Relaxed structures from a DFT study of a C vacancy near the interface of SiO2 on 4H-SiC(11-20)

They can include metastable forms and reference structures, such as a clean host or a free molecule. Learned potentials proposed many of the starting structures, and made any amorphous part.

A periodic cell (C79H4O57Si106, charge -4), relaxed in r2SCAN:
246
Lattice="10.6618 0 0 0 10.0772 0 0.455 0.5969 26.1351" pbc="T T T"
C 8.096 2.124 0.52
Si 2.81 0.132 0.615
C 2.812 2.072 0.577
C 1.073 9.532 0.642
C 6.446 9.522 0.639
Si 8.156 0.213 0.745
Si 4.572 5.184 0.74
C 4.576 7.067 0.652
C 10.059 7.236 0.724
Si 6.36 7.631 0.682
Si 1.011 2.65 0.776
Si 6.316 2.718 0.795
C 0.937 4.536 0.757
C 6.342 4.595 0.831
Si 9.931 5.367 0.794
Si 1.19 7.69 0.888
Si 9.024 2.756 2.144
Si 5.396 0.134 2.188
Si 0.266 0.212 2.191
C 0.097 2.109 2.239
Si 3.661 2.625 2.23
C 3.685 4.527 2.24
C 7.295 7.124 2.227
C 3.64 9.596 2.162
C 9.079 9.684 2.243
C 5.447 2.026 2.265
C 9.035 4.649 2.272
Si 1.917 5.155 2.287
Si 7.261 5.243 2.329
C 2.005 6.993 2.331
Si 3.714 7.731 2.252
Si 9.091 7.806 2.254
C 2.728 2.019 3.736
C 8.133 2.106 3.721
C 6.361 9.623 3.725
Si 2.235 10.017 3.733
Si 8.155 0.206 3.766
Si 0.999 2.688 3.802
Si 6.34 2.679 3.79
C 1.016 4.575 3.818
C 6.353 4.577 3.817
Si 4.571 5.194 3.787
Si 9.937 5.262 3.811
C 4.614 7.099 3.776
C 9.979 7.167 3.78
Si 6.381 7.747 3.769
Si 1.193 7.819 3.832
Si 0.269 0.201 5.288
Si 5.406 0.157 5.272
C 5.447 2.053 5.312
Si 3.648 2.637 5.258
Si 9.022 2.718 5.304
C 3.69 4.547 5.316
C 9.025 4.61 5.329
Si 1.925 5.196 5.348
Si 7.253 5.229 5.333
C 7.277 7.124 5.306
Si 3.697 7.741 5.323
Si 9.065 7.773 5.303
C 3.641 9.597 5.307
C 9.06 9.654 5.292
C 0.109 2.115 5.356
C 1.954 7.054 5.386
Si 8.146 0.178 6.817
C 2.785 2.054 6.844
C 8.116 2.076 6.84
Si 6.336 2.682 6.844
Si 4.578 5.201 6.844
Si 6.374 7.742 6.837
C 6.361 9.623 6.818
Si 2.804 10.229 6.836
Si 1.009 2.695 6.869
C 1.03 4.577 6.888
C 6.357 4.576 6.864
Si 9.922 5.22 6.858
C 4.607 7.092 6.851
C 9.927 7.117 6.857
Si 1.046 7.74 6.863
C 1.03 9.618 6.915
C 5.456 2.061 8.395
C 10.784 2.068 8.423
Si 3.677 2.679 8.37
Si 9.014 2.695 8.377
C 3.694 4.571 8.395
C 9.028 4.585 8.393
Si 1.924 5.216 8.401
Si 7.255 5.216 8.39
C 1.93 7.106 8.414
C 7.261 7.109 8.382
Si 3.708 7.73 8.377
Si 9.032 7.742 8.381
C 3.698 9.613 8.397
C 9.017 9.628 8.389
Si 5.465 10.241 8.365
Si 10.797 10.251 8.41
C 2.786 2.053 9.917
C 8.117 2.07 9.931
Si 6.34 2.69 9.928
C 6.372 4.576 9.933
Si 4.593 5.2 9.92
Si 9.919 5.216 9.918
C 4.602 7.094 9.91
C 9.932 7.109 9.927
Si 1.047 7.739 9.934
Si 6.374 7.735 9.905
C 6.35 9.623 9.928
Si 2.8 10.229 9.921
Si 8.13 10.251 9.916
Si 1.014 2.689 9.951
C 1.034 4.578 9.954
C 1.022 9.624 9.958
Si 3.675 2.682 11.431
C 7.285 7.103 11.44
Si 3.709 7.72 11.423
C 5.446 2.072 11.488
C 10.774 2.081 11.527
Si 9.004 2.691 11.463
C 3.702 4.565 11.465
C 9.041 4.58 11.463
Si 1.939 5.215 11.478
Si 7.264 5.213 11.45
C 1.935 7.104 11.475
Si 9.051 7.747 11.457
C 3.682 9.602 11.478
C 9.016 9.627 11.46
Si 5.445 10.257 11.476
Si 10.787 10.26 11.474
C 2.739 2.038 12.929
C 4.661 7.044 12.907
Si 6.41 7.745 12.944
C 8.079 2.042 13.003
Si 6.323 2.682 13.043
C 6.381 4.569 13.022
Si 4.601 5.167 12.996
Si 9.956 5.23 12.966
C 9.959 7.113 13.011
Si 1.079 7.75 13.008
C 1.01 9.623 13.025
C 6.327 9.623 13.002
Si 2.789 10.238 13.011
Si 8.097 10.21 12.991
Si 1.02 2.727 13.065
C 1.09 4.624 13.061
Si 3.574 2.596 14.441
Si 8.972 2.73 14.434
Si 3.865 7.689 14.396
C 9.042 4.611 14.486
Si 7.288 5.296 14.489
C 2.082 7.209 14.542
C 7.271 7.152 14.507
Si 9.024 7.707 14.518
C 3.728 9.53 14.51
C 9.003 9.561 14.489
Si 10.711 10.216 14.514
C 5.354 2.03 14.564
C 10.718 2.034 14.597
C 3.73 4.502 14.598
Si 2 5.329 14.59
Si 5.45 10.23 14.567
H 8.514 9.941 15.391
H 2.869 2.11 15.645
O 4.766 7.251 15.74
O 0.969 5.059 15.834
O 6.205 9.46 15.845
O 5.458 2.694 15.917
O 6.441 5.003 15.868
Si 10.021 5.318 15.904
O 9.704 6.926 15.864
O 3.087 9.441 15.878
O 0.578 9.478 15.887
O 0.339 2.425 16.017
O 8.447 2.351 15.974
Si 4.99 4.284 15.979
Si 6.3 7.817 15.95
Si 1.79 8.403 15.96
Si 9.681 2.817 16.936
O 9.613 4.435 17.23
O 4.359 4.633 17.428
O 6.935 7.473 17.426
O 1.631 7.591 17.355
O 9.664 2.076 18.347
Si 1.71 7.791 18.941
Si 7.155 8.108 18.9
Si 4.549 4.292 18.978
O 8.591 8.878 18.979
O 3.281 8.06 19.225
O 5.85 9.042 19.152
O 3.958 2.845 19.306
O 6.115 4.3 19.358
O 0.612 8.914 19.363
O 3.745 10.453 19.613
O 1.392 6.469 19.835
Si 9.313 2.117 19.914
O 3.763 5.356 19.886
Si 4.4 9.026 19.858
Si 9.815 9.205 20.012
O 7.193 7.058 20.122
O 7.762 2.446 20.172
Si 3.302 1.748 20.261
O 1.704 1.959 20.264
O 9.683 0.663 20.467
O 10.176 3.21 20.726
Si 6.862 3.686 20.659
Si 2.472 5.708 20.787
Si 0.994 2.967 21.317
O 7.73 4.861 21.326
O 1.771 4.383 21.361
O 9.703 8.394 21.389
O 4.581 8.646 21.415
Si 7.154 6.345 21.577
O 5.781 3.242 21.742
O 3.724 1.769 21.812
O 3.001 6.62 22.015
O 5.625 6.34 22.115
Si 4.399 7.366 22.399
Si 5 2.205 22.698
O 8.065 7.02 22.712
O 1.011 2.305 22.789
Si 8.963 8.358 22.832
O 5.922 0.936 22.989
O 7.992 9.607 23.107
O 8.086 2.055 23.91
O 4.428 7.873 23.909
Si 7.214 0.684 23.951
O 4.53 2.918 24.037
O 10.039 3.779 24.021
O 10.098 8.25 23.963
Si 0.859 3.148 24.177
O 2.238 4.019 24.31
O 7.602 4.58 24.433
Si 8.651 3.319 24.777
Si 3.634 3.664 25.16
Si 3.981 8.349 25.401
Si 10.32 8.986 25.397
O 1.004 9.92 25.365
O 3.891 9.986 25.43
O 6.506 10.478 25.387
O 4.328 5.095 25.527
Si 7.773 5.793 25.539
O 7.469 7.417 25.466
O 9.171 10.134 25.52
O 0.749 2.465 25.625
H 6.01 2.907 25.746
O 9.386 5.637 25.686
O 2.492 7.737 25.689
H 1.927 5.558 26.042

A periodic cell (C79H4O57Si106, charge -3, net moment 1 μB), relaxed in r2SCAN:
246
Lattice="10.6618 0 0 0 10.0772 0 0.455 0.5969 26.1351" pbc="T T T"
C 8.143 2.121 0.532
C 2.845 2.079 0.629
C 6.529 9.516 0.608
Si 8.234 0.202 0.7
Si 4.608 5.194 0.742
C 4.639 7.076 0.674
Si 6.407 7.629 0.693
Si 1.123 7.919 0.712
Si 2.796 0.152 0.805
Si 1.027 2.599 0.815
Si 6.367 2.72 0.801
C 0.948 4.504 0.786
C 6.375 4.591 0.843
Si 9.962 5.37 0.828
C 10.018 7.22 0.77
C 1.226 9.635 1.418
Si 5.541 0.14 2.19
Si 3.719 2.659 2.221
Si 9.043 2.767 2.17
Si 3.731 7.714 2.247
C 3.838 9.597 2.237
C 5.502 2.035 2.279
C 0.108 2.137 2.314
C 3.714 4.552 2.251
C 9.048 4.646 2.304
Si 1.936 5.221 2.268
Si 7.283 5.244 2.337
C 1.99 7.067 2.298
C 7.303 7.121 2.259
Si 9.091 7.799 2.261
C 9.001 9.678 2.268
Si 0.091 0.267 2.531
C 2.8 2.021 3.746
C 8.153 2.099 3.747
Si 2.731 10.079 3.731
Si 8.14 0.196 3.788
Si 1.04 2.718 3.813
Si 6.378 2.688 3.799
C 1.061 4.596 3.825
C 6.374 4.578 3.834
Si 4.598 5.203 3.787
Si 9.965 5.264 3.816
C 4.637 7.094 3.793
C 9.984 7.163 3.8
Si 6.398 7.741 3.78
Si 1.193 7.857 3.8
C 6.397 9.62 3.769
Si 0.189 0.168 5.057
Si 5.485 0.164 5.293
C 0.148 2.098 5.344
C 5.487 2.057 5.331
Si 3.698 2.656 5.272
Si 9.057 2.711 5.296
C 3.716 4.554 5.327
C 9.05 4.603 5.342
Si 1.951 5.218 5.332
Si 7.278 5.224 5.337
C 7.29 7.114 5.327
Si 3.734 7.729 5.318
Si 9.07 7.766 5.304
C 3.749 9.604 5.329
C 9.026 9.64 5.322
C 1.983 7.079 5.373
Si 2.815 0.16 6.804
Si 8.163 0.179 6.83
C 2.815 2.058 6.842
Si 1.034 2.689 6.848
Si 6.373 2.688 6.849
Si 4.605 5.202 6.844
Si 1.066 7.746 6.83
Si 6.393 7.738 6.842
C 1.045 9.623 6.785
C 8.148 2.076 6.851
C 1.052 4.579 6.882
C 6.382 4.577 6.878
Si 9.945 5.222 6.854
C 4.629 7.093 6.863
C 9.949 7.116 6.863
C 6.387 9.622 6.857
Si 0.16 10.248 8.324
C 0.147 2.066 8.411
C 5.478 2.066 8.404
Si 3.698 2.684 8.36
Si 9.039 2.695 8.373
C 3.713 4.573 8.398
C 9.047 4.584 8.402
Si 1.94 5.218 8.388
Si 7.274 5.214 8.389
C 1.946 7.112 8.405
C 7.284 7.107 8.394
Si 3.721 7.729 8.364
Si 9.059 7.739 8.374
C 3.705 9.616 8.386
C 9.045 9.624 8.388
Si 5.48 10.246 8.367
C 2.806 2.06 9.91
C 8.139 2.07 9.933
Si 1.032 2.69 9.935
Si 6.363 2.689 9.929
C 1.05 4.58 9.949
C 6.381 4.579 9.944
Si 4.604 5.206 9.916
Si 9.939 5.214 9.915
C 4.615 7.1 9.91
C 9.948 7.109 9.931
Si 1.057 7.738 9.914
Si 6.39 7.732 9.905
C 1.032 9.627 9.918
C 6.369 9.621 9.927
Si 2.81 10.243 9.9
Si 8.149 10.251 9.904
Si 3.683 2.682 11.427
Si 3.723 7.716 11.42
Si 5.461 10.254 11.447
C 5.46 2.069 11.491
C 10.789 2.084 11.518
Si 9.02 2.694 11.456
C 3.713 4.564 11.468
C 9.052 4.583 11.465
Si 1.946 5.213 11.469
Si 7.275 5.211 11.459
C 1.947 7.108 11.467
C 7.3 7.107 11.451
Si 9.07 7.74 11.451
C 3.695 9.606 11.462
C 9.025 9.626 11.46
Si 10.801 10.261 11.452
C 2.748 2.038 12.92
C 4.664 7.039 12.905
Si 6.399 7.742 12.946
C 8.098 2.051 13.005
Si 6.343 2.691 13.037
C 6.392 4.574 13.028
Si 4.611 5.162 12.999
Si 9.962 5.233 12.969
C 9.968 7.116 13.012
Si 1.087 7.747 13.003
C 1.012 9.623 13.008
C 6.321 9.633 12.993
Si 2.779 10.234 12.982
Si 8.101 10.23 12.981
Si 1.03 2.727 13.057
C 1.094 4.625 13.056
Si 3.578 2.598 14.436
Si 8.985 2.734 14.447
Si 3.864 7.683 14.39
C 9.046 4.614 14.489
Si 7.292 5.301 14.501
C 2.084 7.209 14.536
C 7.272 7.162 14.504
Si 9.032 7.705 14.526
C 3.73 9.525 14.483
C 9 9.56 14.472
Si 10.71 10.22 14.503
C 5.365 2.044 14.571
C 10.73 2.04 14.594
C 3.734 4.501 14.594
Si 2 5.328 14.595
Si 5.459 10.225 14.573
H 8.511 9.939 15.376
H 2.887 2.09 15.638
O 4.758 7.264 15.734
O 0.971 5.06 15.833
O 3.071 9.477 15.818
O 6.204 9.469 15.838
O 5.479 2.697 15.892
O 6.436 5.011 15.871
Si 10.024 5.316 15.916
O 9.706 6.927 15.864
O 0.573 9.476 15.864
O 8.462 2.345 15.978
O 0.348 2.426 16.012
Si 4.987 4.288 15.995
Si 6.294 7.82 15.956
Si 1.791 8.409 15.957
Si 9.695 2.807 16.956
O 9.616 4.43 17.229
O 1.634 7.611 17.346
O 4.333 4.615 17.427
O 6.915 7.475 17.415
O 9.685 2.077 18.364
Si 1.663 7.78 18.95
Si 7.082 8.106 18.906
Si 4.497 4.281 18.994
O 8.521 8.858 18.993
O 5.778 9.048 19.111
O 3.228 8.057 19.244
O 3.902 2.831 19.293
O 6.067 4.277 19.345
O 0.538 8.88 19.348
O 3.685 10.449 19.627
O 1.343 6.441 19.808
Si 9.297 2.1 19.935
O 3.705 5.346 19.891
Si 4.35 9.026 19.871
Si 9.752 9.172 20.027
O 7.742 2.448 20.135
O 7.05 7.026 20.088
Si 3.256 1.748 20.278
O 1.66 1.968 20.28
O 9.639 0.634 20.466
Si 6.828 3.669 20.645
O 10.136 3.183 20.78
Si 2.416 5.711 20.801
O 7.661 4.868 21.311
Si 0.964 2.961 21.36
O 1.723 4.388 21.389
O 9.625 8.342 21.388
O 4.563 8.643 21.417
Si 7.008 6.324 21.552
O 5.756 3.212 21.727
O 3.689 1.778 21.824
O 2.912 6.668 22.009
O 5.483 6.283 22.093
Si 4.325 7.38 22.422
Si 4.973 2.2 22.707
O 7.852 7.066 22.677
O 1.026 2.279 22.817
Si 8.844 8.322 22.818
O 5.889 0.926 22.992
O 7.989 9.653 23.079
Si 7.194 0.697 23.94
O 8.058 2.07 23.934
O 4.406 7.929 23.918
O 9.878 8.048 23.985
O 4.544 2.91 24.059
O 10.075 3.741 24.06
Si 0.887 3.097 24.224
O 2.255 3.985 24.351
O 7.636 4.588 24.441
Si 8.672 3.318 24.794
Si 3.656 3.652 25.193
O 1.125 9.322 25.245
Si 10.293 8.839 25.348
O 6.507 10.438 25.379
O 4.364 5.08 25.546
O 7.503 7.407 25.487
Si 3.988 8.336 25.455
O 9.324 10.164 25.494
Si 7.816 5.789 25.556
O 3.795 9.965 25.609
O 0.8 2.383 25.66
O 9.419 5.6 25.724
H 6.05 2.887 25.766
O 2.615 7.592 25.835
H 1.919 5.528 26.06

A periodic cell (C79H4O57Si106, charge -3, net moment 1 μB), relaxed in r2SCAN:
246
Lattice="10.6618 0 0 0 10.0772 0 0.455 0.5969 26.1351" pbc="T T T"
C 8.101 2.128 0.512
Si 2.782 0.163 0.648
C 2.816 2.099 0.592
C 6.424 9.537 0.616
Si 8.135 0.217 0.731
Si 4.562 5.216 0.737
C 4.546 7.099 0.667
C 10.042 7.248 0.732
Si 6.334 7.645 0.675
C 1.058 9.549 0.69
Si 1.008 2.654 0.799
Si 6.328 2.735 0.783
C 0.933 4.556 0.779
C 6.33 4.609 0.823
Si 9.923 5.378 0.795
Si 1.165 7.719 0.918
Si 9.039 2.737 2.14
Si 5.416 0.159 2.181
Si 3.693 2.687 2.21
C 3.678 4.578 2.24
C 7.263 7.123 2.217
Si 9.053 7.8 2.249
C 3.649 9.642 2.209
C 9.02 9.676 2.223
Si 0.234 0.127 2.291
C 0.112 2.076 2.259
C 5.463 2.051 2.26
C 9.024 4.63 2.263
Si 1.899 5.213 2.308
Si 7.255 5.242 2.316
Si 3.683 7.757 2.276
C 1.959 7.074 2.396
C 2.808 2.101 3.738
C 8.139 2.096 3.718
C 6.363 9.629 3.722
Si 2.543 0.164 3.797
Si 8.154 0.195 3.758
Si 1.016 2.685 3.795
Si 6.362 2.687 3.784
C 1.014 4.577 3.82
C 6.35 4.582 3.814
Si 4.575 5.217 3.783
Si 9.914 5.235 3.803
C 4.608 7.114 3.78
C 9.886 7.099 3.777
Si 6.372 7.75 3.764
Si 0.979 7.946 3.874
Si 0.366 10.11 5.113
Si 5.458 0.164 5.275
C 0.141 2.052 5.32
C 5.474 2.062 5.317
Si 3.69 2.683 5.268
Si 9.055 2.68 5.284
C 3.696 4.577 5.321
C 9.023 4.578 5.331
Si 1.917 5.224 5.329
Si 7.256 5.219 5.326
C 7.252 7.112 5.314
Si 3.683 7.749 5.305
Si 9.034 7.76 5.291
C 3.71 9.619 5.307
C 9.041 9.632 5.283
C 1.935 7.086 5.365
Si 2.807 0.159 6.816
Si 8.17 0.171 6.8
C 2.805 2.059 6.832
C 8.138 2.067 6.839
Si 1.016 2.67 6.826
Si 6.365 2.684 6.838
Si 4.584 5.215 6.839
Si 9.925 5.212 6.84
C 9.925 7.109 6.849
Si 1.048 7.74 6.849
Si 6.364 7.741 6.83
C 6.378 9.624 6.837
C 1.031 4.568 6.875
C 6.361 4.577 6.867
C 4.596 7.105 6.851
C 1.053 9.607 6.888
C 5.47 2.063 8.395
C 10.798 2.061 8.408
Si 3.688 2.681 8.352
Si 9.03 2.688 8.362
C 3.7 4.571 8.393
C 9.031 4.579 8.393
Si 1.925 5.208 8.384
Si 7.258 5.212 8.379
C 1.932 7.098 8.415
C 7.264 7.105 8.383
Si 3.704 7.729 8.364
Si 9.041 7.735 8.364
C 3.705 9.615 8.392
C 9.033 9.619 8.38
Si 0.151 10.243 8.361
Si 5.477 10.243 8.36
C 2.798 2.057 9.907
C 8.131 2.065 9.925
Si 1.022 2.686 9.93
Si 6.355 2.686 9.921
C 1.039 4.574 9.947
C 6.37 4.575 9.937
Si 4.593 5.203 9.91
Si 9.928 5.21 9.906
C 4.604 7.096 9.908
C 9.934 7.104 9.924
Si 1.045 7.733 9.92
Si 6.378 7.729 9.899
C 1.024 9.623 9.948
C 6.363 9.618 9.924
Si 2.802 10.239 9.903
Si 8.141 10.246 9.897
Si 3.676 2.677 11.422
Si 9.013 2.69 11.448
C 7.291 7.104 11.447
Si 3.715 7.713 11.42
Si 9.062 7.736 11.445
Si 5.455 10.249 11.444
C 5.453 2.065 11.485
C 10.782 2.079 11.518
C 3.705 4.56 11.465
C 9.044 4.579 11.458
Si 1.938 5.209 11.466
Si 7.267 5.207 11.451
C 1.94 7.103 11.47
C 3.69 9.602 11.465
C 9.019 9.622 11.458
Si 10.796 10.256 11.467
C 2.744 2.033 12.919
C 4.659 7.035 12.907
Si 6.394 7.738 12.944
C 8.091 2.046 12.998
Si 6.338 2.686 13.029
C 6.387 4.57 13.024
Si 4.605 5.158 12.994
Si 9.958 5.23 12.961
C 9.963 7.112 13.008
Si 1.083 7.744 13.005
C 1.009 9.619 13.024
C 6.316 9.629 12.993
Si 2.776 10.229 12.985
Si 8.096 10.225 12.978
Si 1.025 2.723 13.055
C 1.089 4.621 13.055
Si 3.574 2.593 14.434
Si 8.98 2.73 14.436
Si 3.865 7.679 14.396
C 9.044 4.611 14.481
Si 7.291 5.299 14.492
C 2.083 7.206 14.541
C 7.27 7.16 14.505
Si 9.03 7.702 14.521
C 3.73 9.521 14.486
C 8.997 9.557 14.472
Si 10.707 10.216 14.511
C 5.362 2.038 14.567
C 10.724 2.035 14.591
C 3.732 4.497 14.593
Si 1.997 5.324 14.594
Si 5.459 10.22 14.574
H 8.503 9.933 15.375
H 2.885 2.087 15.638
O 4.764 7.264 15.744
O 0.968 5.056 15.834
O 3.067 9.478 15.819
O 6.205 9.467 15.843
O 5.481 2.694 15.887
O 6.442 5.009 15.866
Si 10.021 5.314 15.909
O 9.705 6.924 15.86
O 0.566 9.471 15.878
O 8.45 2.345 15.966
O 0.338 2.427 16.01
Si 4.993 4.284 15.984
Si 6.302 7.818 15.966
Si 1.789 8.408 15.957
Si 9.68 2.809 16.943
O 9.606 4.43 17.223
O 4.361 4.616 17.425
O 6.94 7.484 17.43
O 1.655 7.611 17.351
O 9.658 2.073 18.349
Si 1.716 7.808 18.947
Si 7.154 8.116 18.918
Si 4.548 4.299 18.989
O 8.592 8.879 18.981
O 5.848 9.052 19.143
O 3.284 8.084 19.223
O 3.941 2.86 19.312
O 0.607 8.925 19.347
O 6.117 4.303 19.351
O 3.757 10.473 19.618
O 1.398 6.482 19.828
Si 9.311 2.124 19.924
O 3.768 5.382 19.875
Si 4.405 9.043 19.869
Si 9.816 9.211 20.017
O 7.178 7.067 20.136
O 7.761 2.458 20.172
Si 3.297 1.758 20.274
O 1.698 1.959 20.271
O 9.68 0.668 20.468
O 10.178 3.221 20.722
Si 6.858 3.697 20.663
Si 2.477 5.721 20.786
Si 0.995 2.977 21.322
O 1.78 4.39 21.348
O 7.721 4.873 21.33
O 9.713 8.397 21.39
O 4.587 8.658 21.42
Si 7.151 6.357 21.598
O 5.766 3.259 21.736
O 3.715 1.784 21.824
O 3.002 6.635 22.013
O 5.627 6.364 22.148
Si 4.393 7.386 22.416
Si 4.996 2.221 22.703
O 8.08 7.026 22.719
O 1.012 2.324 22.795
Si 8.973 8.369 22.837
O 5.923 0.952 22.976
O 7.991 9.614 23.093
Si 7.213 0.691 23.941
O 8.084 2.063 23.906
O 4.392 7.911 23.92
O 4.53 2.932 24.046
O 10.039 3.792 24.025
O 10.108 8.27 23.966
Si 0.86 3.165 24.186
O 2.238 4.04 24.313
O 7.598 4.588 24.431
Si 8.65 3.327 24.772
Si 3.63 3.685 25.162
Si 3.949 8.374 25.419
Si 10.316 9.005 25.405
O 0.987 9.957 25.398
O 6.481 10.482 25.368
O 4.321 5.117 25.529
Si 7.764 5.807 25.532
O 7.437 7.427 25.46
O 3.877 10.012 25.48
O 9.146 10.134 25.506
O 0.757 2.486 25.635
H 6.013 2.905 25.747
O 9.377 5.659 25.684
O 2.467 7.755 25.717
H 1.921 5.563 26.056

A periodic cell (C79H4O57Si106, charge -2), relaxed in r2SCAN:
246
Lattice="10.6618 0 0 0 10.0772 0 0.455 0.5969 26.1351" pbc="T T T"
C 8.096 2.128 0.523
Si 2.808 0.131 0.609
C 2.811 2.07 0.575
C 1.073 9.532 0.636
C 6.441 9.526 0.641
Si 8.154 0.22 0.743
Si 4.574 5.179 0.735
C 4.581 7.064 0.653
C 10.065 7.237 0.725
Si 6.363 7.631 0.677
Si 1.011 2.655 0.761
Si 6.316 2.719 0.789
C 0.937 4.539 0.753
C 6.344 4.595 0.83
Si 9.932 5.371 0.787
Si 1.194 7.687 0.877
Si 9.021 2.765 2.136
Si 5.39 0.134 2.191
Si 0.266 0.236 2.165
C 0.095 2.123 2.234
Si 3.654 2.616 2.218
C 3.687 4.519 2.243
C 7.302 7.128 2.231
Si 3.724 7.724 2.239
Si 9.1 7.811 2.245
C 3.625 9.59 2.177
C 9.088 9.689 2.248
C 5.444 2.026 2.267
C 9.036 4.661 2.276
Si 1.922 5.148 2.275
Si 7.26 5.245 2.32
C 2.016 6.985 2.322
C 2.712 2.005 3.736
C 8.135 2.111 3.723
C 6.365 9.625 3.729
Si 2.2 10.009 3.711
Si 8.162 0.212 3.76
Si 0.994 2.697 3.793
Si 6.342 2.679 3.784
C 1.021 4.581 3.817
C 6.353 4.578 3.817
Si 4.572 5.193 3.782
Si 9.947 5.269 3.805
C 4.618 7.097 3.776
C 10.001 7.19 3.783
Si 6.384 7.747 3.765
Si 1.22 7.783 3.817
Si 0.263 0.237 5.307
Si 5.398 0.155 5.257
C 5.444 2.052 5.31
Si 3.64 2.63 5.255
Si 9.017 2.728 5.295
C 3.689 4.543 5.316
C 9.025 4.62 5.327
Si 1.926 5.192 5.343
Si 7.252 5.231 5.328
C 7.283 7.127 5.307
Si 3.704 7.738 5.318
Si 9.072 7.776 5.3
C 3.632 9.591 5.302
C 9.072 9.658 5.294
C 0.106 2.134 5.362
C 1.96 7.051 5.391
Si 8.146 0.187 6.816
C 2.785 2.054 6.844
C 8.119 2.082 6.839
Si 6.338 2.684 6.837
Si 4.581 5.199 6.839
Si 6.372 7.74 6.832
C 6.356 9.626 6.822
Si 2.8 10.228 6.83
Si 1.012 2.702 6.871
C 1.028 4.581 6.892
C 6.359 4.578 6.863
Si 9.921 5.226 6.855
C 4.609 7.09 6.852
C 9.93 7.121 6.86
Si 1.049 7.739 6.866
C 1.028 9.62 6.922
C 5.458 2.066 8.397
C 10.785 2.069 8.425
Si 3.677 2.681 8.363
Si 9.014 2.697 8.376
C 3.695 4.572 8.396
C 9.026 4.587 8.396
Si 1.924 5.217 8.402
Si 7.25 5.214 8.385
C 1.933 7.11 8.418
C 7.262 7.109 8.384
Si 3.71 7.728 8.37
Si 9.035 7.742 8.379
C 3.698 9.614 8.399
C 9.014 9.629 8.389
Si 5.468 10.246 8.365
Si 10.796 10.251 8.406
C 2.789 2.06 9.914
C 8.121 2.072 9.931
Si 1.015 2.693 9.95
Si 6.345 2.69 9.929
C 6.365 4.579 9.939
Si 4.589 5.205 9.919
Si 9.922 5.216 9.917
C 4.6 7.098 9.912
C 9.931 7.111 9.929
Si 1.042 7.738 9.934
Si 6.374 7.732 9.907
C 6.352 9.622 9.926
Si 2.797 10.242 9.918
Si 8.127 10.252 9.914
C 1.034 4.582 9.955
C 1.017 9.627 9.966
Si 3.669 2.681 11.433
C 7.286 7.108 11.449
Si 3.711 7.716 11.429
C 5.447 2.07 11.489
C 10.774 2.085 11.528
Si 9.005 2.695 11.46
C 3.7 4.565 11.47
C 9.039 4.584 11.463
Si 1.934 5.214 11.479
Si 7.261 5.211 11.46
C 1.936 7.107 11.476
Si 9.057 7.741 11.456
C 3.683 9.606 11.473
C 9.011 9.628 11.466
Si 5.447 10.253 11.454
Si 10.788 10.262 11.487
C 2.738 2.038 12.926
C 4.654 7.039 12.912
C 8.086 2.051 13.004
Si 6.332 2.69 13.037
C 6.382 4.574 13.027
Si 4.601 5.162 13.004
Si 9.953 5.235 12.971
C 9.958 7.117 13.013
Si 1.078 7.747 13.017
Si 6.389 7.742 12.952
C 1.003 9.623 13.033
C 6.31 9.633 12.998
Si 2.769 10.234 12.997
Si 8.089 10.23 12.99
Si 1.02 2.728 13.068
C 1.085 4.625 13.062
Si 3.569 2.597 14.444
Si 8.975 2.734 14.445
Si 3.86 7.683 14.404
C 9.039 4.614 14.487
Si 7.287 5.303 14.499
C 2.078 7.209 14.546
C 7.265 7.163 14.507
Si 9.024 7.706 14.531
C 3.724 9.524 14.494
C 8.991 9.561 14.48
Si 10.701 10.22 14.525
C 5.358 2.042 14.572
C 10.72 2.04 14.598
C 3.727 4.501 14.6
Si 1.993 5.328 14.605
Si 5.453 10.223 14.583
H 8.497 9.936 15.384
H 2.878 2.088 15.645
O 4.76 7.265 15.747
O 0.962 5.059 15.84
O 3.062 9.48 15.825
O 6.201 9.469 15.847
O 5.477 2.696 15.889
O 6.437 5.012 15.87
Si 10.016 5.316 15.92
O 9.701 6.927 15.865
O 0.562 9.473 15.886
O 8.445 2.346 15.971
O 0.335 2.432 16.012
Si 4.989 4.287 15.993
Si 6.298 7.82 15.972
Si 1.784 8.41 15.967
Si 9.676 2.809 16.95
O 9.6 4.429 17.23
O 4.356 4.612 17.433
O 6.944 7.483 17.428
O 1.653 7.605 17.355
O 9.663 2.062 18.348
Si 7.161 8.113 18.917
Si 4.551 4.276 18.993
Si 1.722 7.789 18.953
O 8.6 8.875 18.977
O 5.853 9.046 19.145
O 3.298 8.042 19.222
O 3.976 2.819 19.298
O 6.12 4.298 19.354
O 0.619 8.909 19.36
O 3.725 10.435 19.615
O 1.396 6.462 19.83
Si 9.313 2.108 19.923
O 3.755 5.336 19.89
Si 4.406 9.02 19.863
Si 9.824 9.2 20.015
O 7.192 7.058 20.129
O 7.761 2.437 20.166
Si 3.3 1.737 20.261
O 1.706 1.969 20.257
O 9.691 0.657 20.471
O 10.174 3.209 20.723
Si 6.866 3.681 20.658
Si 2.469 5.702 20.794
Si 0.992 2.968 21.316
O 7.735 4.854 21.325
O 1.762 4.385 21.378
O 9.705 8.386 21.39
O 4.597 8.641 21.417
Si 7.157 6.336 21.582
O 5.784 3.235 21.74
O 3.722 1.762 21.812
O 3.004 6.622 22.014
O 5.629 6.328 22.12
Si 4.406 7.359 22.396
Si 5 2.2 22.692
O 8.067 7.012 22.721
O 1.008 2.299 22.787
Si 8.964 8.35 22.831
O 5.917 0.928 22.995
O 7.995 9.599 23.119
Si 7.21 0.678 23.948
O 8.086 2.047 23.918
O 4.439 7.869 23.909
O 4.535 2.915 24.037
O 10.039 3.781 24.025
O 10.1 8.246 23.965
Si 0.856 3.142 24.169
O 2.235 4.015 24.317
O 7.598 4.577 24.434
Si 8.649 3.318 24.766
Si 3.636 3.662 25.148
Si 3.989 8.346 25.392
Si 10.319 8.984 25.391
O 1.005 9.919 25.377
O 3.903 9.984 25.44
O 6.509 10.481 25.396
O 4.326 5.091 25.532
Si 7.774 5.794 25.53
O 7.476 7.42 25.471
O 9.173 10.13 25.533
O 0.745 2.462 25.625
H 6.008 2.9 25.746
O 9.386 5.638 25.687
O 2.499 7.737 25.688
H 1.923 5.561 26.035
